Relaxed crystal structures

Ca2HfO4 (C2/m), relaxed in r2SCAN:
{"group": "C2/m", "cell": {"a": 12.543, "b": 3.379, "c": 5.546, "beta": 111.95}, "sites": [["Ca", "4i", 0.3535, 0, 0.4473], ["Hf", "2a", 0, 0, 0], ["O", "4i", 0.1574, 0, 0.3016], ["O", "4i", 0.4605, 0, 0.1945]]}

Mg2TiO4 (C2/m), relaxed in r2SCAN:
{"group": "C2/m", "cell": {"a": 10.927, "b": 3.144, "c": 4.981, "beta": 108.61}, "sites": [["Mg", "4i", 0.3562, 0, 0.474], ["Ti", "2a", 0, 0, 0], ["O", "4i", 0.1614, 0, 0.3037], ["O", "4i", 0.4511, 0, 0.2011]]}

Ca2ZrO4 (C2/m), relaxed in r2SCAN:
{"group": "C2/m", "cell": {"a": 12.537, "b": 3.414, "c": 5.563, "beta": 111.81}, "sites": [["Ca", "4i", 0.3541, 0, 0.4494], ["Zr", "2a", 0, 0, 0], ["O", "4i", 0.1576, 0, 0.3038], ["O", "4i", 0.4605, 0, 0.1957]]}

Mg2GeO4 (C2/m), relaxed in r2SCAN:
{"group": "C2/m", "cell": {"a": 10.894, "b": 3.081, "c": 4.961, "beta": 110.95}, "sites": [["Mg", "4i", 0.3554, 0, 0.4606], ["Ge", "2a", 0, 0, 0], ["O", "4i", 0.1571, 0, 0.3049], ["O", "4i", 0.4492, 0, 0.1916]]}
